Relaxed structures: F-43m AlAs(110) on Pnma Sr3GeO(100)

3 cells of AlAs(110) on 1 of Sr3GeO(100), with [1-1-2] along [001]; the film is strained by +2.7% and +2.6% in the plane and −1.4% along its normal. The learned potential PET-MAD placed the film on the substrate, for up to three pairs of terminations. DFT then relaxed up to 6 Å on each side of the interface, with the rest of the substrate held and the rest of the film rigid, and the same atoms of each slab alone.

The interface (27 Al, 27 As, 14 Ge, 14 O and 42 Sr atoms), relaxed in r2SCAN+rVV10:
124
Lattice="7.1282 0 0 0 10.0686 0 0 0 56" pbc="T T F"
Sr 6.179 5.039 7.319
Sr 1.11 0.029 7.376
Sr 3.781 2.507 8.536
Sr 3.358 7.479 8.514
O 4.014 5.009 8.552
O 3.233 10.053 8.625
Ge 0.103 7.492 8.84
Ge 0.01 2.479 8.868
Sr 5.468 9.826 10.135
Sr 1.79 4.812 10.382
Sr 5.325 5.294 10.549
Sr 1.973 0.207 10.712
Ge 3.589 7.576 12.12
Sr 6.764 2.494 12.186
O 0.009 5.019 12.249
O 7.096 10.065 12.241
Ge 3.527 2.583 12.307
Sr 0.384 7.553 12.252
Sr 5.174 5.329 13.829
Sr 5.174 9.774 13.829
Sr 1.61 0.295 14.171
Sr 1.61 4.74 14.171
Sr 3.969 2.517 15.734
Ge 7.101 7.551 15.662
O 3.564 0 15.779
O 3.564 5.034 15.779
Sr 3.159 7.551 15.824
Ge 0.027 2.517 15.896
Sr 5.518 5.329 17.387
Sr 5.518 9.774 17.387
Sr 1.954 0.295 17.729
Sr 1.954 4.74 17.729
Ge 3.591 7.551 19.22
O 0 0 19.337
Sr 6.723 2.517 19.292
O 0 5.034 19.337
Sr 0.405 7.551 19.382
Ge 3.537 2.517 19.454
Sr 5.174 5.329 20.945
Sr 5.174 9.774 20.945
Sr 1.61 0.295 21.287
Sr 1.61 4.74 21.287
Ge 7.101 7.551 22.778
O 3.564 0 22.895
Sr 3.969 2.517 22.85
O 3.564 5.034 22.895
Sr 3.159 7.551 22.94
Ge 0.027 2.517 23.012
Sr 5.518 5.329 24.504
Sr 5.518 9.774 24.504
Sr 1.954 0.295 24.845
Sr 1.954 4.74 24.845
Ge 3.555 7.481 26.295
Sr 0.368 7.58 26.295
O 0.03 0.003 26.416
O 7.116 5.056 26.414
Ge 3.562 2.505 26.538
Sr 6.837 2.518 26.514
Sr 5.117 9.745 27.873
Sr 5.162 5.258 28.194
Sr 1.598 5.09 28.353
Sr 1.699 0.074 28.671
Ge 6.983 7.673 29.411
Sr 3.789 2.51 29.769
O 3.347 5.057 29.935
O 3.905 9.965 29.894
Ge 7.082 2.724 29.999
Sr 3.659 7.487 30.56
Sr 5.895 0.173 31.367
Al 0.135 7.177 31.676
Sr 2.015 4.52 31.901
Al 6.186 3.225 32.404
As 1.4 9.144 32.564
As 5.753 5.628 32.672
As 3.876 2.264 32.881
Al 3.339 0.017 33.55
As 0.344 2.37 34.583
As 2.645 5.657 34.7
As 5.132 8.926 34.711
Al 0.368 9.929 34.709
Al 4.983 6.37 34.827
Al 2.736 3.194 34.913
Al 6.308 3.133 36.665
Al 1.52 6.452 36.688
As 1.517 8.984 36.696
Al 3.886 9.827 36.74
As 3.962 2.239 36.781
As 6.302 5.625 36.753
As 0.353 2.269 38.694
Al 2.705 3.123 38.694
As 2.729 5.625 38.694
Al 5.081 6.479 38.694
As 5.105 8.981 38.694
Al 0.329 9.835 38.694
As 3.917 2.269 40.67
Al 6.269 3.123 40.671
As 6.293 5.625 40.67
Al 1.517 6.479 40.671
As 1.541 8.981 40.67
Al 3.893 9.835 40.671
As 0.353 2.269 42.647
Al 2.705 3.123 42.647
As 2.729 5.625 42.647
Al 5.081 6.479 42.647
As 5.105 8.981 42.647
Al 0.329 9.835 42.647
As 3.898 2.284 44.634
Al 6.259 3.131 44.606
As 6.274 5.64 44.634
Al 1.507 6.488 44.606
As 1.522 8.996 44.634
Al 3.883 9.844 44.606
As 0.363 2.261 46.588
As 2.739 5.617 46.588
As 5.115 8.974 46.588
Al 2.713 3.118 46.675
Al 5.089 6.474 46.675
Al 0.337 9.83 46.675
Al 3.544 0.012 48.078
Al 5.921 3.369 48.078
Al 1.168 6.725 48.078
As 3.8 2.35 48.739
As 6.176 5.706 48.739
As 1.424 9.062 48.739

The strained slab of F-43m AlAs(110) alone (27 Al and 27 As atoms), relaxed in r2SCAN+rVV10:
54
Lattice="7.1282 0 0 0 10.0686 0 0 0 30.24" pbc="T T F"
As 3.81 2.355 7.052
As 6.184 5.713 7.051
As 1.431 9.068 7.052
Al 3.552 0.018 7.713
Al 5.929 3.375 7.712
Al 1.178 6.73 7.712
Al 2.723 3.125 9.116
Al 5.097 6.481 9.116
Al 0.344 9.838 9.116
As 0.374 2.268 9.203
As 2.748 5.623 9.203
As 5.123 8.981 9.201
As 3.906 2.289 11.157
Al 6.269 3.138 11.184
As 6.281 5.647 11.157
Al 1.515 6.494 11.184
As 1.53 9.001 11.157
Al 3.892 9.849 11.185
As 0.359 2.276 13.144
Al 2.711 3.13 13.144
As 2.736 5.632 13.144
Al 5.087 6.487 13.144
As 5.112 8.989 13.144
Al 0.335 9.843 13.144
As 3.924 2.276 15.12
Al 6.275 3.13 15.12
As 6.3 5.632 15.12
Al 1.523 6.487 15.12
As 1.548 8.989 15.12
Al 3.899 9.843 15.12
As 0.359 2.276 17.096
Al 2.711 3.13 17.097
As 2.736 5.632 17.096
Al 5.087 6.487 17.097
As 5.112 8.989 17.096
Al 0.335 9.843 17.097
As 3.904 2.291 19.083
Al 6.266 3.139 19.055
As 6.28 5.647 19.083
Al 1.514 6.495 19.055
As 1.528 9.004 19.083
Al 3.89 9.851 19.055
As 0.369 2.269 21.038
As 2.745 5.625 21.038
As 5.122 8.981 21.038
Al 2.719 3.125 21.125
Al 5.095 6.481 21.125
Al 0.343 9.838 21.125
Al 3.551 0.02 22.528
Al 5.927 3.376 22.528
Al 1.175 6.732 22.528
As 3.807 2.357 23.189
As 6.183 5.713 23.189
As 1.431 9.069 23.189

The interface (27 Al, 27 As, 14 Ge, 14 O and 42 Sr atoms), relaxed in r2SCAN+rVV10:
124
Lattice="7.1282 0 0 0 10.0686 0 0 0 56" pbc="T T F"
Sr 1.279 0.061 7.023
Sr 1.278 4.978 7.021
Sr 3.939 2.519 8.098
O 3.374 0.057 8.319
O 3.373 4.974 8.315
Ge 0.22 7.553 8.441
Sr 3.493 7.553 8.351
Ge 0.11 2.516 8.548
Sr 5.58 5.208 9.771
Sr 5.577 9.895 9.773
Sr 2.047 0.258 10.385
Sr 2.046 4.777 10.383
Ge 3.642 7.553 11.735
Sr 0.336 7.552 11.846
O 7.118 0.014 11.873
Sr 6.74 2.518 11.864
O 7.119 5.019 11.872
Ge 3.582 2.519 12.047
Sr 5.174 5.329 13.469
Sr 5.174 9.774 13.469
Sr 1.61 0.295 13.811
Sr 1.61 4.74 13.811
Ge 7.101 7.551 15.302
O 3.564 0 15.419
Sr 3.969 2.517 15.374
O 3.564 5.034 15.419
Ge 0.027 2.517 15.536
Sr 3.159 7.551 15.464
Sr 5.518 5.329 17.027
Sr 5.518 9.774 17.027
Sr 1.954 0.295 17.369
Sr 1.954 4.74 17.369
Sr 6.723 2.517 18.932
Ge 3.591 7.551 18.86
O 0 0 18.977
O 0 5.034 18.977
Sr 0.405 7.551 19.022
Ge 3.537 2.517 19.095
Sr 5.174 5.329 20.586
Sr 5.174 9.774 20.586
Sr 1.61 0.295 20.927
Sr 1.61 4.74 20.927
Ge 7.101 7.551 22.419
O 3.564 0 22.536
Sr 3.969 2.517 22.491
O 3.564 5.034 22.536
Sr 3.159 7.551 22.581
Ge 0.027 2.517 22.653
Sr 5.518 5.329 24.144
Sr 5.518 9.774 24.144
Sr 1.954 0.295 24.486
Sr 1.954 4.74 24.486
Ge 3.557 7.559 25.812
Sr 0.395 7.557 26.033
O 0.015 0.023 26.066
Sr 6.778 2.515 26.142
O 0.001 5.018 26.094
Ge 3.521 2.529 26.285
Sr 5.033 5.405 27.575
Sr 5.079 9.706 27.619
Sr 1.619 0.128 28.185
Sr 1.593 4.922 28.207
Ge 7.053 7.615 29.186
O 3.695 5.162 29.593
O 3.705 9.95 29.563
Sr 3.605 2.522 29.834
Ge 7.125 2.505 29.925
Sr 3.013 7.562 30.171
Sr 5.805 5.364 30.872
Sr 5.725 9.96 31.045
Al 0.66 2.452 32.447
As 3.016 1.367 32.828
As 0.764 4.913 32.987
As 5.096 7.862 33.096
Al 3.101 9.167 33.653
Al 5.89 5.762 34.101
As 6.534 1.383 34.709
Al 4.144 2.08 34.914
Al 6.384 8.973 34.961
As 4.063 4.564 35.087
Al 1.775 5.548 35.064
As 1.573 8.041 35.106
As 2.907 1.333 36.945
Al 0.514 2.124 36.865
As 0.529 4.643 36.992
Al 5.309 5.527 37.022
As 5.248 8.053 36.97
Al 2.9 8.928 37.02
As 6.449 1.314 38.95
Al 4.097 2.168 38.95
As 4.073 4.67 38.95
Al 1.721 5.524 38.95
As 1.697 8.026 38.95
Al 6.473 8.88 38.95
As 2.885 1.314 40.926
Al 0.533 2.168 40.926
As 0.509 4.67 40.926
Al 5.286 5.524 40.926
As 5.261 8.026 40.926
Al 2.909 8.88 40.926
As 6.449 1.314 42.903
Al 4.097 2.168 42.903
As 4.073 4.67 42.903
Al 1.721 5.524 42.903
As 1.697 8.026 42.903
Al 6.473 8.88 42.903
As 2.905 1.329 44.889
Al 0.543 2.177 44.862
As 0.528 4.685 44.889
Al 5.295 5.533 44.862
As 5.28 8.041 44.889
Al 2.919 8.889 44.862
As 6.439 1.306 46.844
As 4.063 4.662 46.844
As 1.687 8.019 46.844
Al 4.09 2.163 46.931
Al 1.713 5.519 46.931
Al 6.466 8.875 46.931
Al 0.882 2.414 48.334
Al 5.634 5.77 48.334
Al 3.258 9.126 48.334
As 3.002 1.395 48.995
As 0.626 4.751 48.995
As 5.378 8.107 48.995
